Relaxed structures: Al0.1875Ga0.8125As/In0.0625Al0.3125Ga0.625P on In0.375Ga0.625P(001)

Each layer is strained to the substrate's lattice, and an alloy is one quasirandom cell.

Bulk Al0.1875Ga0.8125As, strained in its (001) plane (Al0.1875Ga0.8125As), relaxed in r2SCAN+rVV10:
{"group": "Pmm2", "cell": {"a": 7.925, "b": 7.925, "c": 11.394}, "sites": [["Al", "1a", 0, 0, 0.0625], ["Al", "1a", 0, 0, 0.5621], ["Al", "1b", 0, 0.5, 0.562], ["As", "2e", 0.2497, 0, 0.6875], ["As", "2e", 0.2499, 0, 0.1874], ["As", "2f", 0.2498, 0.5, 0.6874], ["As", "2f", 0.2501, 0.5, 0.1874], ["As", "2g", 0, 0.2498, 0.9374], ["As", "2g", 0, 0.25, 0.4374], ["As", "2h", 0.5, 0.25, 0.9378], ["As", "2h", 0.5, 0.2501, 0.4377], ["Ga", "1b", 0, 0.5, 0.0622], ["Ga", "1c", 0.5, 0, 0.0628], ["Ga", "1c", 0.5, 0, 0.5629], ["Ga", "1d", 0.5, 0.5, 0.0625], ["Ga", "1d", 0.5, 0.5, 0.5628], ["Ga", "4i", 0.2504, 0.25, 0.3124], ["Ga", "4i", 0.2505, 0.2502, 0.8126]]}

Bulk In0.0625Al0.3125Ga0.625P, strained in its (001) plane (In0.0625Al0.3125Ga0.625P), relaxed in r2SCAN+rVV10:
{"group": "Pm", "cell": {"a": 7.925, "b": 7.925, "c": 10.7, "beta": 90.0}, "sites": [["Al", "1a", 0.9994, 0, 0.5621], ["Al", "1b", 0.0002, 0.5, 0.0625], ["Al", "1b", 0.5006, 0.5, 0.5631], ["Al", "2c", 0.2521, 0.2479, 0.31], ["Ga", "1a", 0.5, 0, 0.0623], ["Ga", "1a", 0.5003, 0, 0.5629], ["Ga", "1a", 0.9999, 0, 0.0618], ["Ga", "1b", 0.5002, 0.5, 0.0628], ["Ga", "2c", 0.252, 0.2479, 0.815], ["Ga", "2c", 0.7476, 0.2479, 0.31], ["Ga", "2c", 0.748, 0.2479, 0.815], ["In", "1b", 0.9999, 0.5, 0.5624], ["P", "1a", 0.25, 0, 0.6875], ["P", "1a", 0.2515, 0, 0.1853], ["P", "1a", 0.7484, 0, 0.1849], ["P", "1a", 0.7498, 0, 0.6878], ["P", "1b", 0.2503, 0.5, 0.1876], ["P", "1b", 0.2621, 0.5, 0.6951], ["P", "1b", 0.7384, 0.5, 0.6953], ["P", "1b", 0.7499, 0.5, 0.1872], ["P", "2c", 0.5, 0.2498, 0.4376], ["P", "2c", 0.5001, 0.2484, 0.9399], ["P", "2c", 0.9999, 0.2499, 0.9378], ["P", "2c", 0.9999, 0.2378, 0.4294]]}

A superlattice of the two layers (12 Al, 24 As, 35 Ga, 1 In and 24 P atoms), relaxed in r2SCAN:
96
Lattice="7.9253 0 0 0 7.9253 0 0 0 33.1406" pbc="T T T"
Ga 3.967 0 0.697
Al 7.922 0 0.698
Ga 3.967 3.963 0.693
Ga 7.923 3.963 0.697
As 1.981 0 2.119
As 5.945 0 2.124
As 1.985 3.963 2.12
As 5.942 3.963 2.124
Ga 1.985 1.981 3.545
Ga 5.941 1.981 3.548
Ga 1.985 5.944 3.545
Ga 5.941 5.944 3.548
As 0.001 1.981 4.972
As 3.962 1.982 4.976
As 0.001 5.944 4.972
As 3.962 5.943 4.976
Al 0 0 6.395
Ga 3.962 0 6.404
Al 0 3.963 6.393
Ga 3.962 3.963 6.403
As 1.979 0 7.826
As 5.947 0 7.826
As 1.979 3.963 7.824
As 5.946 3.963 7.823
Ga 1.986 1.984 9.253
Ga 5.939 1.984 9.253
Ga 1.986 5.942 9.253
Ga 5.939 5.942 9.253
As 0 1.98 10.675
As 3.963 1.982 10.684
As 0 5.945 10.675
As 3.963 5.944 10.684
Al 0 0 12.098
Ga 3.962 0 12.111
Ga 0 3.963 12.1
Ga 3.962 3.963 12.109
As 1.974 0 13.528
As 5.951 0 13.527
As 1.979 3.963 13.533
As 5.946 3.963 13.532
Ga 1.978 1.979 14.959
Ga 5.947 1.979 14.957
Ga 1.978 5.946 14.959
Ga 5.947 5.946 14.957
As 3.964 1.972 16.373
As 7.923 1.974 16.391
As 3.964 5.953 16.373
As 7.923 5.952 16.391
Al 0.001 0 17.832
Ga 3.964 0 17.817
Ga 3.963 3.963 17.775
Ga 7.924 3.963 17.808
P 2.003 3.963 19.118
P 5.922 3.963 19.114
P 1.987 0 19.161
P 5.939 0 19.156
Al 2.001 2.002 20.463
Ga 5.919 2.002 20.467
Al 2.001 5.923 20.463
Ga 5.919 5.923 20.467
P 0 2.08 21.742
P 0 5.845 21.742
P 3.96 1.983 21.835
P 3.96 5.942 21.835
In 0 0 23.168
Al 3.966 0 23.179
Ga 3.964 3.963 23.177
Al 7.921 3.963 23.165
P 1.981 3.963 24.509
P 5.942 3.963 24.511
P 2.079 0 24.595
P 5.85 0 24.596
Ga 2 2.001 25.878
Ga 5.926 2.001 25.878
Ga 2 5.924 25.878
Ga 5.926 5.924 25.878
P 3.964 2.002 27.223
P 7.924 1.985 27.187
P 3.964 5.924 27.223
P 7.924 5.94 27.187
Al 0.001 0 28.513
Ga 3.964 0 28.525
Ga 0 3.963 28.52
Ga 3.963 3.963 28.557
P 5.948 0 29.846
P 1.978 0 29.851
P 1.974 3.963 29.867
P 5.952 3.963 29.862
Al 1.979 1.98 31.18
Ga 5.946 1.98 31.182
Al 1.979 5.946 31.18
Ga 5.946 5.945 31.182
P 0 1.979 32.512
P 3.963 1.981 32.504
P 0 5.946 32.512
P 3.963 5.945 32.504
